Relaxed point defects in AgLa3SnSe7 (P63)

Each is one defect in a periodic cell, named by the atoms that it adds and removes. Nearby atoms may have rearranged, and its site needn't be the most stable one. Unless it was free, the lattice is the bulk crystal's, which may come from another functional.

One Se vacancy (Ag4La12Se27Sn4, charge +2), relaxed in r2SCAN+rVV10:
47
Lattice="10.839 0 0 5.4195 9.3868 0 0 0 12.5209" pbc="T T T"
Se 3.602 4.542 1.117
Se 5.111 0.842 1.17
Se 7.605 4.061 1.295
Se 10.755 6.225 1.66
Sn 5.416 3.144 2.216
La 13.627 7.284 2.564
La 10.399 3.273 2.671
La 8.541 8.213 2.668
Se 8.526 0.954 2.849
Se 2.017 1.579 2.858
Se 5.816 6.822 2.934
Ag 5.442 9.346 3.118
Se 12.733 4.811 4.222
Se 11.16 8.619 4.194
Se 5.378 3.142 4.705
Sn 11.77 6.659 5.633
La 7.634 1.349 5.823
La 2.68 2.063 5.867
Se 10.457 2.54 5.925
La 5.717 5.99 5.945
Se 7.747 8.253 5.919
Se 14.136 7.853 6.1
Ag 0.055 0.031 6.174
Se 5.094 0.798 7.408
Se 7.564 4.045 7.376
Se 3.517 4.503 7.494
Se 10.749 6.217 7.831
Sn 5.431 3.102 8.46
La 10.345 3.309 8.975
La 8.523 8.111 8.977
Se 8.443 0.981 9.125
Se 1.988 1.528 9.075
Se 5.705 6.856 9.109
La 13.502 7.289 9.15
Ag 16.211 9.377 9.303
Se 8.667 5.354 10.513
Se 12.609 4.817 10.616
Se 11.083 8.552 10.624
Se 5.422 3.114 10.945
Sn 10.754 6.237 11.662
La 7.692 1.298 12.123
La 2.683 2.079 12.061
La 5.925 6.007 12.098
Se 14.229 7.823 12.221
Se 7.762 8.403 12.244
Se 10.507 2.499 12.263
Ag 5.415 9.361 12.493

One Se vacancy (Ag4La12Se27Sn4, charge -2), relaxed in r2SCAN+rVV10:
47
Lattice="10.839 0 0 5.4195 9.3868 0 0 0 12.5209" pbc="T T T"
Se 5.113 0.83 1.109
Se 3.597 4.566 1.098
Se 7.602 4.034 1.257
Se 10.612 6.186 2.003
Sn 5.407 3.131 2.176
La 10.461 3.344 2.834
La 13.42 7.259 2.837
La 8.621 8.189 2.796
Se 8.517 0.973 2.891
Se 2.027 1.553 2.87
Se 5.831 6.812 2.937
Ag 5.428 9.328 3.081
Se 12.72 4.829 4.423
Se 11.137 8.554 4.416
Se 5.433 3.167 4.668
Sn 10.418 6.037 5.142
La 7.671 1.262 5.84
La 2.7 2.101 5.85
La 5.742 6.057 5.9
Se 10.501 2.53 5.973
Se 14.211 7.865 6.034
Se 7.773 8.324 5.98
Ag 5.436 9.382 6.163
Se 7.592 4.064 7.3
Se 5.123 0.857 7.353
Se 3.601 4.524 7.397
Se 10.881 6.293 7.739
Sn 5.475 3.142 8.433
Se 2.065 1.49 9.038
La 10.428 3.489 8.988
La 13.462 7.311 9.028
La 8.667 8.005 9.026
Se 8.533 1.063 9.1
Se 5.695 6.869 9.121
Ag 0.008 0.013 9.312
Se 12.816 4.747 10.409
Se 8.665 5.338 10.539
Se 11.155 8.71 10.493
Se 5.478 3.155 10.933
Sn 10.941 6.253 11.762
La 2.708 2.123 11.979
La 7.709 1.288 12.066
La 5.955 6.03 12.083
Se 10.556 2.539 12.306
Se 14.207 7.843 12.332
Se 7.784 8.419 12.269
Ag 5.42 9.379 12.487

One Se vacancy (Ag4La12Se27Sn4, charge +1, atomic moments summing to 0.7 μB), relaxed in r2SCAN+rVV10:
47
Lattice="10.839 0 0 5.4195 9.3868 0 0 0 12.5209" pbc="T T T"
Se 3.616 4.543 1.089
Se 5.119 0.844 1.158
Se 7.604 4.047 1.297
Se 10.754 6.224 1.656
Sn 5.413 3.141 2.218
La 13.601 7.266 2.605
La 10.434 3.265 2.674
La 8.588 8.201 2.718
Se 8.533 0.948 2.842
Se 2.025 1.529 2.818
Se 5.836 6.8 2.926
Ag 5.439 9.317 3.093
Se 12.771 4.709 4.093
Se 11.174 8.546 4.247
Se 5.41 3.166 4.706
Sn 11.874 6.53 5.732
La 7.639 1.322 5.815
La 2.686 2.096 5.823
Se 10.465 2.6 5.917
La 5.731 6.047 5.94
Se 7.769 8.287 5.924
Ag 0.088 0.091 6.147
Se 14.246 7.93 6.083
Se 5.076 0.817 7.396
Se 7.55 4.053 7.362
Se 3.483 4.546 7.459
Se 10.603 6.227 7.927
Sn 5.403 3.127 8.436
La 10.332 3.346 8.982
La 8.494 8.096 9.013
Se 8.431 0.988 9.127
Se 1.977 1.543 9.073
Se 5.673 6.855 9.132
La 13.454 7.292 9.104
Ag 10.779 0 9.29
Se 12.61 4.82 10.62
Se 8.62 5.328 10.586
Se 11.073 8.561 10.634
Se 5.411 3.116 10.931
Sn 10.742 6.234 11.657
La 7.695 1.305 12.119
La 2.69 2.072 12.056
La 5.923 6.012 12.115
Se 14.208 7.826 12.229
Se 10.514 2.497 12.257
Se 7.76 8.406 12.262
Ag 5.406 9.355 12.482

One Ag vacancy (Ag3La12Se28Sn4, charge -1), relaxed in r2SCAN+rVV10:
47
Lattice="10.839 0 0 5.4195 9.3868 0 0 0 12.5209" pbc="T T T"
Se 5.115 0.821 1.138
Se 3.593 4.541 1.149
Se 7.567 4.019 1.165
Se 10.841 6.262 1.568
Sn 5.425 3.117 2.198
La 10.359 3.344 2.664
La 13.595 7.297 2.655
La 8.555 8.123 2.661
Se 8.498 0.977 2.875
Se 2.034 1.557 2.885
Se 5.757 6.871 2.876
Ag 0.009 0.009 3.131
Se 12.671 4.843 4.272
Se 8.706 5.39 4.291
Se 11.156 8.565 4.27
Se 5.411 3.119 4.691
Sn 10.85 6.273 5.341
La 7.697 1.263 5.857
La 2.666 2.095 5.857
La 5.908 6.041 5.864
Se 10.503 2.522 6.023
Se 14.229 7.827 6.025
Se 7.772 8.413 6.02
Ag 5.415 9.38 6.241
Se 5.103 0.828 7.416
Se 7.567 3.998 7.44
Se 3.606 4.55 7.422
Se 10.841 6.265 7.832
Sn 5.422 3.118 8.498
La 10.351 3.349 9.042
La 13.589 7.29 9.034
La 8.56 8.129 9.046
Se 8.489 0.973 9.136
Se 2.028 1.564 9.132
Se 5.76 6.872 9.133
Ag 0.007 0.01 9.366
Se 12.666 4.821 10.554
Se 8.693 5.405 10.563
Se 11.172 8.574 10.562
Se 5.407 3.114 10.978
Sn 10.851 6.272 11.606
La 7.773 1.243 12.138
La 2.616 2.041 12.132
La 5.882 6.113 12.135
Se 10.519 2.419 12.264
Se 14.295 7.87 12.255
Se 7.673 8.457 12.262

One La vacancy (Ag4La11Se28Sn4, charge -3), relaxed in r2SCAN+rVV10:
47
Lattice="10.839 0 0 5.4195 9.3868 0 0 0 12.5209" pbc="T T T"
Se 5.072 0.834 1.134
Se 7.546 4.003 1.153
Se 3.571 4.571 1.178
Se 10.856 6.28 1.595
Sn 5.422 3.129 2.174
Se 8.387 0.905 2.803
La 13.548 7.313 2.765
La 8.577 8.079 2.766
Se 2.149 1.481 2.918
Se 5.736 6.948 2.872
Ag 10.809 0.177 3.066
Se 12.779 4.857 4.344
Se 8.636 5.318 4.262
Se 11.135 8.482 4.357
Se 5.409 3.128 4.668
Sn 10.799 6.1 5.274
La 7.767 1.331 5.738
La 2.641 2.118 5.781
La 5.948 6.044 5.817
Se 14.262 7.882 6.036
Se 10.535 2.545 6.145
Se 7.772 8.418 6.062
Ag 0.019 0.025 6.291
Se 5.139 0.845 7.347
Se 3.616 4.554 7.405
Se 7.566 4.007 7.459
Se 10.834 6.241 7.799
Sn 5.413 3.108 8.477
La 13.573 7.302 8.971
La 8.583 8.118 9
Se 8.474 0.951 9.126
La 10.369 3.325 9.074
Se 5.756 6.867 9.141
Se 2.087 1.543 9.183
Ag 0.019 0.019 9.377
Se 11.165 8.578 10.523
Se 12.674 4.859 10.561
Se 8.71 5.42 10.589
Se 5.382 3.096 10.966
Sn 10.858 6.3 11.66
La 7.707 1.267 12.173
La 2.572 2.126 12.212
Se 10.447 2.495 12.155
La 5.897 6.006 12.153
Se 14.23 7.8 12.236
Se 7.753 8.404 12.27
Ag 16.235 9.378 12.45

One La vacancy (Ag4La11Se28Sn4, charge -2, atomic moments summing to 0.7 μB), relaxed in r2SCAN+rVV10:
47
Lattice="10.839 0 0 5.4195 9.3868 0 0 0 12.5209" pbc="T T T"
Se 5.047 0.836 1.151
Se 7.545 3.988 1.154
Se 3.55 4.581 1.192
Se 10.875 6.298 1.616
Sn 5.407 3.137 2.179
La 13.562 7.327 2.749
Se 8.39 0.923 2.796
La 8.578 8.094 2.758
Se 2.136 1.53 2.918
Se 5.745 6.969 2.872
Ag 10.812 0.205 3.051
Se 8.64 5.308 4.223
Se 11.146 8.498 4.35
Se 12.809 4.869 4.408
Se 5.399 3.131 4.675
Sn 10.77 6.127 5.275
La 7.77 1.337 5.752
La 2.651 2.08 5.814
La 5.958 6.035 5.824
Se 14.257 7.867 6.014
Se 10.545 2.525 6.138
Se 7.78 8.407 6.054
Ag 0.021 0.006 6.287
Se 5.151 0.834 7.362
Se 3.607 4.557 7.391
Se 7.575 4.008 7.463
Se 10.829 6.23 7.795
Sn 5.419 3.107 8.47
La 13.57 7.301 8.97
La 8.579 8.115 9.009
Se 8.473 0.944 9.116
La 10.368 3.311 9.075
Se 5.754 6.856 9.137
Se 2.084 1.538 9.176
Ag 0.018 0.009 9.367
Se 11.166 8.562 10.531
Se 12.675 4.855 10.563
Se 8.71 5.405 10.605
Se 5.372 3.111 10.963
Sn 10.86 6.282 11.67
La 7.694 1.258 12.161
La 2.565 2.137 12.194
Se 10.434 2.487 12.16
La 5.893 6.011 12.157
Se 14.237 7.805 12.227
Se 7.762 8.403 12.266
Ag 16.246 9.378 12.431

One Sn vacancy (Ag4La12Se28Sn3, charge -4), loosely relaxed in r2SCAN+rVV10:
47
Lattice="10.839 0 0 5.4195 9.3868 0 0 0 12.5209" pbc="T T T"
Se 5.124 0.827 1.111
Se 7.548 4.015 1.131
Se 3.598 4.526 1.115
Se 10.835 6.256 1.566
Sn 5.422 3.112 2.186
Se 8.519 1.034 2.834
Se 2.066 1.488 2.835
Se 5.683 6.867 2.836
La 10.377 3.52 2.973
La 13.41 7.218 2.973
La 8.706 8 2.996
Ag 0.003 0.006 3.066
Se 12.702 4.794 4.369
Se 8.644 5.364 4.39
Se 11.172 8.619 4.371
Se 5.406 3.119 4.667
La 7.613 1.191 5.732
La 2.635 2.209 5.732
La 6.008 5.992 5.73
Se 10.464 2.491 6.007
Se 14.254 7.809 6.013
Se 7.77 8.443 6.002
Ag 5.414 9.37 6.207
Se 5.083 0.83 7.367
Se 7.564 3.979 7.411
Se 3.629 4.559 7.383
Se 10.837 6.26 7.727
Sn 5.419 3.106 8.451
La 10.418 3.493 8.909
La 13.407 7.281 8.894
La 8.651 7.969 8.909
Se 8.498 1.002 9.149
Se 2.056 1.543 9.148
Se 5.728 6.864 9.152
Ag 0.011 0.013 9.35
Se 12.707 4.826 10.58
Se 8.678 5.347 10.614
Se 11.131 8.607 10.586
Se 5.403 3.116 10.944
Sn 10.851 6.27 11.582
La 7.726 1.284 12.133
La 2.67 2.047 12.132
La 5.865 6.06 12.141
Se 10.529 2.529 12.319
Se 14.189 7.836 12.32
Se 7.766 8.379 12.309
Ag 16.244 9.371 12.485

One Sn vacancy (Ag4La12Se28Sn3, charge -3, atomic moments summing to 0.6 μB), relaxed in r2SCAN+rVV10:
47
Lattice="10.839 0 0 5.4195 9.3868 0 0 0 12.5209" pbc="T T T"
Se 5.134 0.84 1.113
Se 3.595 4.534 1.118
Se 7.567 4.047 1.226
Se 10.84 6.245 1.576
Sn 5.405 3.121 2.203
Se 8.548 1.007 2.844
Se 2.073 1.489 2.837
La 10.481 3.428 2.9
Se 5.731 6.834 2.875
La 8.728 8.088 2.928
La 13.412 7.229 2.958
Ag 5.446 9.353 3.056
Se 8.581 5.33 4.292
Se 12.659 4.802 4.385
Se 11.162 8.61 4.37
Se 5.401 3.143 4.687
La 7.609 1.197 5.741
La 2.635 2.198 5.755
La 5.912 6.019 5.805
Se 10.456 2.491 5.98
Se 14.239 7.818 6.009
Se 7.768 8.414 5.979
Ag 5.419 9.369 6.2
Se 5.085 0.83 7.381
Se 7.559 3.995 7.406
Se 3.603 4.551 7.411
Se 10.806 6.25 7.705
Sn 5.422 3.109 8.463
La 10.413 3.499 8.895
La 13.381 7.279 8.886
La 8.648 7.958 8.902
Se 8.492 1.007 9.148
Se 2.049 1.536 9.13
Se 5.711 6.866 9.144
Ag 10.841 0.014 9.35
Se 12.696 4.841 10.566
Se 8.676 5.339 10.62
Se 11.123 8.597 10.585
Se 5.435 3.134 10.96
Sn 10.843 6.267 11.592
La 7.757 1.288 12.146
La 2.684 2.053 12.098
La 5.872 6.071 12.146
Se 10.546 2.529 12.321
Se 14.208 7.846 12.349
Se 7.779 8.391 12.307
Ag 5.422 9.374 12.487

One interstitial Se atom (Ag4La12Se29Sn4, charge -2), loosely relaxed in r2SCAN+rVV10:
49
Lattice="10.839 0 0 5.4195 9.3868 0 0 0 12.5209" pbc="T T T"
Se 12.338 4.664 0.93
Se 7.793 4.014 1.119
Se 5.1 0.77 1.169
Se 4.17 4.4 1.332
Se 10.315 6.702 1.712
Sn 5.89 2.881 2.34
La 13.351 7.129 2.589
La 10.322 3.529 2.661
Se 8.377 0.957 2.825
Se 1.947 1.686 2.944
Se 5.651 6.972 2.957
La 8.358 8.304 2.954
Ag 10.747 0.124 3.12
Se 12.589 4.883 4.407
Se 8.599 5.42 4.394
Se 11.125 8.636 4.368
Se 5.426 3.106 4.785
Sn 10.751 6.343 5.38
La 7.673 1.244 5.897
La 2.637 2.099 5.919
La 5.906 6.044 5.893
Se 10.471 2.513 6.023
Se 14.203 7.806 6.035
Se 7.743 8.442 6.113
Ag 16.206 9.374 6.233
Se 3.682 4.524 7.382
Se 5.098 0.786 7.472
Se 7.589 3.982 7.476
Se 10.767 6.28 7.857
Sn 5.461 3.077 8.518
La 10.315 3.312 9.021
La 13.58 7.229 8.984
Se 8.448 0.901 9.084
Se 2.023 1.535 9.111
La 8.59 8.134 9.131
Se 5.798 6.839 9.163
Ag 5.411 9.365 9.327
Se 12.697 4.744 10.224
Se 8.743 5.383 10.629
Se 11.197 8.417 10.633
Se 5.45 3.141 10.998
Sn 10.94 6.082 11.784
La 7.663 1.147 12.087
Se 10.383 2.357 12.063
La 2.679 2.287 12.182
La 6.05 6.046 12.181
Se 14.253 7.683 12.23
Se 7.796 8.504 12.309
Ag 5.398 9.286 12.392

One interstitial Se atom (Ag4La12Se29Sn4, charge -1, atomic moments summing to 0.7 μB), loosely relaxed in r2SCAN+rVV10:
49
Lattice="10.839 0 0 5.4195 9.3868 0 0 0 12.5209" pbc="T T T"
Se 5.1 0.654 1.127
Se 12.562 4.793 1.069
Se 7.688 3.989 1.151
Se 4.185 4.343 1.297
Se 10.296 6.481 1.654
Sn 5.872 2.713 2.382
La 10.359 3.503 2.662
La 13.375 7.245 2.694
Se 8.385 0.997 2.859
Se 1.982 1.657 2.924
Se 5.633 6.972 2.945
La 8.377 8.24 2.896
Ag 10.768 0.118 3.121
Se 12.589 4.895 4.424
Se 8.599 5.404 4.368
Se 11.085 8.624 4.353
Se 5.377 3.111 4.792
Sn 10.734 6.327 5.387
La 7.655 1.265 5.916
La 2.628 2.088 5.921
La 5.896 6.049 5.888
Se 10.465 2.511 6.011
Se 14.184 7.816 6.012
Se 7.732 8.436 6.085
Ag 16.196 9.374 6.23
Se 3.664 4.525 7.39
Se 5.088 0.777 7.474
Se 7.571 3.99 7.47
Se 10.766 6.288 7.862
Sn 5.444 3.073 8.516
La 10.307 3.33 9
La 13.578 7.259 8.964
Se 8.462 0.926 9.097
Se 2.014 1.551 9.131
Se 5.78 6.851 9.14
La 8.581 8.138 9.106
Ag 5.415 9.377 9.341
Se 12.703 4.752 10.252
Se 8.751 5.395 10.625
Se 11.201 8.461 10.608
Se 5.435 3.139 10.994
Sn 10.985 6.128 11.705
La 7.673 1.18 12.072
Se 10.413 2.443 12.139
La 6.041 6.073 12.128
La 2.661 2.246 12.171
Se 14.265 7.727 12.266
Se 7.785 8.502 12.284
Ag 5.398 9.347 12.434

One interstitial Se atom (Ag4La12Se29Sn4, charge -3, atomic moments summing to 0.7 μB), loosely relaxed in r2SCAN+rVV10:
49
Lattice="10.839 0 0 5.4195 9.3868 0 0 0 12.5209" pbc="T T T"
Se 12.347 4.636 0.932
Se 5.089 0.717 1.127
Se 7.82 4.033 1.074
Se 4.192 4.377 1.381
Se 10.33 6.676 1.765
Sn 5.944 2.826 2.363
La 10.324 3.542 2.641
La 13.354 7.101 2.573
Se 8.394 0.959 2.822
La 8.373 8.291 2.948
Se 1.97 1.678 2.962
Se 5.651 6.976 2.961
Ag 10.763 0.126 3.103
Se 12.598 4.881 4.417
Se 8.581 5.405 4.395
Se 11.134 8.663 4.364
Se 5.415 3.138 4.845
Sn 10.743 6.352 5.375
La 7.663 1.272 5.898
La 2.663 2.107 5.923
La 5.891 6.031 5.902
Se 10.481 2.521 6.028
Se 14.197 7.823 6.031
Se 7.743 8.439 6.106
Ag 16.208 9.381 6.227
Se 3.66 4.534 7.402
Se 5.097 0.777 7.465
Se 7.584 3.994 7.491
Se 10.762 6.287 7.867
Sn 5.448 3.074 8.521
La 10.326 3.332 9.024
La 13.552 7.245 8.98
Se 8.453 0.922 9.078
Se 2.034 1.535 9.118
La 8.59 8.121 9.132
Se 5.769 6.851 9.159
Ag 16.252 9.378 9.317
Se 12.707 4.753 10.225
Se 8.71 5.383 10.589
Se 11.186 8.467 10.594
Se 5.453 3.147 11.011
Sn 10.922 6.098 11.792
Se 10.392 2.346 12.044
La 7.644 1.145 12.085
La 2.7 2.282 12.198
La 6.043 6.019 12.188
Se 14.231 7.679 12.216
Se 7.777 8.486 12.302
Ag 5.382 9.274 12.375

One interstitial Ag atom (Ag5La12Se28Sn4, charge +1), relaxed in r2SCAN+rVV10:
49
Lattice="10.839 0 0 5.4195 9.3868 0 0 0 12.5209" pbc="T T T"
Ag 5.438 9.311 0.033
Ag 12.131 4.359 0.59
Se 5.173 0.734 1.187
Se 7.601 3.987 1.176
Se 3.767 4.528 1.169
Se 10.795 6.397 1.537
Sn 5.515 3.009 2.258
La 13.583 7.3 2.737
La 8.51 8.134 2.804
Se 8.466 0.943 2.891
Se 2.026 1.57 2.86
La 10.25 3.3 2.88
Se 5.744 6.873 2.885
Ag 10.844 0.013 3.123
Se 12.641 4.838 4.259
Se 8.665 5.403 4.333
Se 11.137 8.572 4.298
Se 5.402 3.12 4.724
Sn 10.835 6.277 5.337
La 2.659 2.105 5.842
La 7.665 1.264 5.881
La 5.875 6.035 5.871
Se 10.483 2.517 6.006
Se 14.206 7.827 5.994
Se 7.745 8.426 5.973
Ag 16.228 9.377 6.238
Se 5.081 0.823 7.389
Se 7.554 4.01 7.444
Se 3.572 4.549 7.432
Se 10.847 6.269 7.819
Sn 5.403 3.113 8.463
La 8.533 8.112 8.9
La 10.355 3.369 8.964
La 13.581 7.36 8.956
Se 8.502 1.009 9.145
Se 2.04 1.569 9.13
Se 5.735 6.891 9.109
Ag 10.851 0.029 9.389
Se 12.601 4.954 10.489
Se 8.668 5.387 10.531
Se 11.097 8.724 10.474
Se 5.457 3.122 10.953
Sn 10.728 6.464 11.521
La 2.863 1.868 12.046
La 7.722 1.264 12.119
La 5.93 6.02 12.078
Se 10.567 2.442 12.269
Se 14.222 7.811 12.259
Se 7.793 8.339 12.293

One interstitial La atom (Ag4La13Se28Sn4, charge +3), loosely relaxed in r2SCAN+rVV10:
49
Lattice="10.839 0 0 5.4195 9.3868 0 0 0 12.5209" pbc="T T T"
Se 5.111 0.835 1.213
Se 3.654 4.548 1.158
Se 7.617 3.987 1.283
La 0.041 0.022 1.523
Se 10.407 6.153 1.539
La 13.063 7.083 2.233
Sn 5.448 3.121 2.296
Se 8.503 1.003 2.912
Se 5.841 6.836 2.895
Se 1.988 1.601 2.98
La 10.34 3.464 2.966
La 8.716 8.252 3.003
Ag 14.969 8.31 4.068
Se 12.804 4.959 4.276
Se 11.369 8.581 4.334
Se 8.767 5.51 4.433
Se 5.474 3.201 4.77
Sn 10.978 6.318 5.438
Ag 0.292 0.292 5.772
La 2.786 2.258 5.943
La 7.715 1.383 5.995
Se 10.508 2.716 6.009
La 5.94 6.09 5.957
Se 7.906 8.475 6.001
Se 14.405 8.046 6.444
Se 5.12 0.89 7.472
Se 7.616 4.103 7.483
Se 3.624 4.664 7.521
Se 10.935 6.336 7.912
Ag 10.728 0.067 8.414
Sn 5.469 3.196 8.483
La 10.382 3.421 9.023
La 8.605 8.167 8.986
Se 1.999 1.589 9.087
Se 8.444 1.085 9.169
Se 5.819 6.957 9.209
La 13.593 7.345 9.198
Se 8.658 5.405 10.525
Se 12.667 4.862 10.677
Se 11.136 8.615 10.655
Se 5.406 3.172 10.967
Ag 5.693 9.383 11.006
Sn 10.768 6.279 11.581
La 7.626 1.398 12.072
La 2.772 2.151 12.07
La 6.001 5.946 12.115
Se 14.386 7.949 12.212
Se 10.534 2.416 12.29
Se 7.765 8.468 12.37

One interstitial Sn atom (Ag4La12Se28Sn5, charge +4), loosely relaxed in r2SCAN+rVV10:
49
Lattice="10.839 0 0 5.4195 9.3868 0 0 0 12.5209" pbc="T T T"
Ag 5.507 9.353 0.112
Se 3.037 4.672 0.441
Se 5.345 0.52 1.052
Se 7.609 3.976 1.161
Se 10.736 6.204 1.498
Sn 6.461 2.221 2.529
La 13.293 7.485 2.463
La 10.516 3.372 2.566
La 8.618 8.013 2.699
Se 2.169 1.518 2.817
Se 5.465 6.733 2.796
Sn 4.039 4.336 2.859
Se 8.692 0.97 2.968
Ag 5.663 9.267 3.443
Se 12.681 4.853 4.255
Se 8.789 5.317 4.266
Se 11.141 8.622 4.311
Se 5.427 3.088 4.754
Sn 10.806 6.358 5.406
La 2.693 1.968 5.918
La 5.968 6.033 5.946
Se 7.821 8.341 5.937
La 7.836 1.211 6.012
Se 10.599 2.476 5.98
Se 14.28 7.792 5.962
Ag 5.466 9.329 6.348
Se 5.187 0.767 7.404
Se 7.635 3.984 7.435
Se 3.652 4.482 7.353
Se 10.963 6.18 7.872
Sn 5.476 3.077 8.451
La 13.657 7.354 8.918
La 8.603 8.03 8.922
Se 8.597 0.958 9.019
La 10.455 3.277 8.951
Se 2.114 1.496 9.095
Se 5.791 6.829 9.081
Ag 5.516 9.349 9.415
Se 8.74 5.288 10.521
Se 11.133 8.626 10.484
Se 12.828 4.929 10.639
Se 5.444 3.076 10.941
Sn 10.794 6.345 11.531
La 7.842 1.342 11.854
La 2.815 1.794 12.001
La 5.859 5.973 12.005
Se 10.661 2.477 12.174
Se 14.274 7.946 12.154
Se 7.79 8.235 12.302

One interstitial Sn atom (Ag4La12Se28Sn5, charge +2), relaxed in r2SCAN+rVV10:
49
Lattice="10.839 0 0 5.4195 9.3868 0 0 0 12.5209" pbc="T T T"
Sn 8.489 6.003 0.929
Se 5.048 0.682 1.102
Se 7.361 3.662 1.199
Se 3.479 4.497 1.189
Se 11.174 6.17 1.545
Sn 5.128 2.924 2.284
La 10.423 3.255 2.808
Se 5.858 6.828 2.795
La 13.735 7.276 2.827
Se 8.55 0.931 2.88
Se 2.051 1.603 2.889
La 8.669 8.322 2.989
Ag 5.49 9.351 3.061
Se 8.763 5.405 4.22
Se 12.727 4.822 4.325
Se 11.287 8.557 4.356
Se 5.427 3.076 4.727
Sn 10.899 6.243 5.354
La 5.97 6.003 5.83
La 7.744 1.27 5.882
La 2.697 2.117 5.925
Se 14.325 7.809 5.95
Se 10.528 2.526 6.005
Se 7.822 8.412 6.005
Ag 0.054 0.002 6.188
Se 5.143 0.804 7.43
Se 3.657 4.557 7.385
Se 7.623 4.026 7.478
Se 10.809 6.225 7.845
Sn 5.457 3.111 8.453
La 13.609 7.306 8.826
La 10.393 3.308 9.002
La 8.569 8.122 8.995
Se 8.54 0.957 9.078
Se 2.033 1.547 9.092
Se 5.776 6.83 9.071
Ag 5.454 9.354 9.396
Se 12.885 4.78 10.414
Se 11.194 8.607 10.467
Se 8.903 5.43 10.769
Se 5.385 3.036 10.941
Sn 11.268 6.335 11.544
La 5.513 5.954 11.94
La 7.665 1.195 12.019
La 2.616 2.056 12.063
Se 7.594 8.416 12.084
Se 10.477 2.532 12.26
Se 14.129 7.79 12.285
Ag 16.133 9.386 12.509

One interstitial Sn atom (Ag4La12Se28Sn5, charge +3, atomic moments summing to 0.7 μB), loosely relaxed in r2SCAN+rVV10:
49
Lattice="10.839 0 0 5.4195 9.3868 0 0 0 12.5209" pbc="T T T"
Ag 16.134 9.365 0.076
Sn 8.427 6 0.793
Se 5.068 0.719 1.103
Se 3.472 4.506 1.198
Se 7.504 3.627 1.325
Se 11.01 6.145 1.523
Sn 5.155 2.964 2.291
La 10.427 3.244 2.833
Se 5.859 6.829 2.769
La 13.7 7.279 2.83
Se 8.542 0.93 2.872
Se 2.042 1.591 2.894
La 8.666 8.34 3.022
Ag 5.479 9.336 3.084
Se 8.761 5.424 4.199
Se 12.717 4.827 4.317
Se 11.281 8.559 4.358
Se 5.419 3.08 4.735
Sn 10.893 6.244 5.36
La 5.967 6.003 5.823
La 7.746 1.281 5.891
La 2.702 2.115 5.934
Se 14.334 7.819 5.915
Se 10.536 2.53 6.001
Se 7.823 8.415 6
Ag 0.057 0.007 6.208
Se 5.154 0.817 7.441
Se 3.659 4.557 7.391
Se 7.639 4.044 7.484
Se 10.818 6.213 7.847
Sn 5.476 3.127 8.46
La 13.596 7.328 8.774
La 10.433 3.287 8.983
La 8.576 8.095 8.953
Se 8.553 0.964 9.069
Se 2.059 1.521 9.134
Se 5.76 6.839 9.068
Ag 5.46 9.352 9.427
Se 12.937 4.794 10.416
Se 11.177 8.616 10.461
Se 8.924 5.407 10.729
Se 5.406 3.046 10.961
Sn 11.29 6.337 11.513
La 5.407 5.959 11.896
La 7.678 1.21 11.99
La 2.642 2.059 12.081
Se 7.576 8.351 12.105
Se 10.501 2.5 12.252
Se 14.081 7.812 12.301

One interstitial Sn atom (Ag4La12Se28Sn5, charge +1, atomic moments summing to 0.7 μB), relaxed in r2SCAN+rVV10:
49
Lattice="10.839 0 0 5.4195 9.3868 0 0 0 12.5209" pbc="T T T"
Sn 8.491 5.954 0.945
Se 5.041 0.627 1.066
Se 7.299 3.667 1.211
Se 3.443 4.521 1.155
Se 11.106 6.239 1.658
Sn 5.061 2.883 2.297
La 10.454 3.289 2.799
Se 5.836 6.836 2.806
La 13.724 7.277 2.816
Se 8.567 0.952 2.875
Se 2.076 1.61 2.886
La 8.679 8.294 2.956
Ag 5.502 9.362 3.053
Se 8.752 5.385 4.235
Se 12.758 4.812 4.341
Se 11.284 8.571 4.351
Se 5.422 3.112 4.764
Sn 10.908 6.239 5.347
La 5.958 6.008 5.835
La 7.743 1.288 5.872
La 2.716 2.106 5.927
Se 10.54 2.531 6.002
Se 14.315 7.823 5.956
Se 7.824 8.403 6.002
Ag 0.056 0.004 6.187
Se 5.15 0.785 7.414
Se 3.659 4.547 7.393
Se 7.624 4.026 7.477
Se 10.8 6.226 7.848
Sn 5.463 3.092 8.451
La 13.588 7.317 8.837
La 10.412 3.33 9.013
La 8.582 8.095 9.014
Se 8.55 0.975 9.082
Se 2.047 1.531 9.077
Se 5.76 6.828 9.069
Ag 5.458 9.354 9.372
Se 12.922 4.765 10.362
Se 11.196 8.614 10.465
Se 8.892 5.424 10.736
Se 5.403 3.042 10.944
Sn 11.291 6.311 11.586
La 7.648 1.193 12.033
La 2.637 2.056 12.043
La 5.54 5.946 11.956
Se 7.59 8.415 12.076
Se 10.491 2.55 12.258
Se 14.133 7.796 12.275
Ag 10.714 0.015 12.486

Se in place of one Ag atom (Ag3La12Se29Sn4, charge +1), relaxed in r2SCAN+rVV10:
48
Lattice="10.839 0 0 5.4195 9.3868 0 0 0 12.5209" pbc="T T T"
Se 5.065 0.818 1.155
Se 7.582 3.968 1.186
Se 3.615 4.565 1.173
Se 10.844 6.264 1.598
Sn 5.42 3.107 2.243
La 10.362 3.346 2.814
La 13.59 7.294 2.806
La 8.562 8.127 2.819
Se 8.474 0.969 2.857
Se 2.032 1.572 2.873
Se 5.773 6.855 2.857
Ag 0.005 0.004 3.047
Se 12.677 4.836 4.318
Se 8.696 5.388 4.324
Se 11.16 8.575 4.318
Se 5.402 3.114 4.717
Sn 10.847 6.271 5.363
La 7.686 1.267 5.852
La 2.666 2.101 5.861
La 5.9 6.031 5.856
Se 10.493 2.517 6.005
Se 14.23 7.823 6.004
Se 7.77 8.414 5.996
Ag 16.251 9.377 6.215
Se 5.106 0.813 7.424
Se 7.573 4.008 7.437
Se 3.593 4.555 7.429
Se 10.837 6.261 7.849
Sn 5.421 3.118 8.445
La 10.345 3.343 8.969
La 13.586 7.295 8.965
La 8.551 8.124 8.963
Se 8.472 0.978 9.139
Se 2.03 1.573 9.136
Se 5.761 6.861 9.139
Ag 10.839 0.009 9.346
Se 12.665 4.844 10.571
Se 8.693 5.392 10.593
Se 11.143 8.562 10.578
Se 5.417 3.125 10.941
Sn 10.845 6.268 11.637
La 7.588 1.27 12.105
La 2.742 2.174 12.092
La 5.934 5.937 12.118
Se 10.829 -0.001 12.346
Se 10.504 2.551 12.271
Se 14.2 7.788 12.263
Se 7.791 8.439 12.271
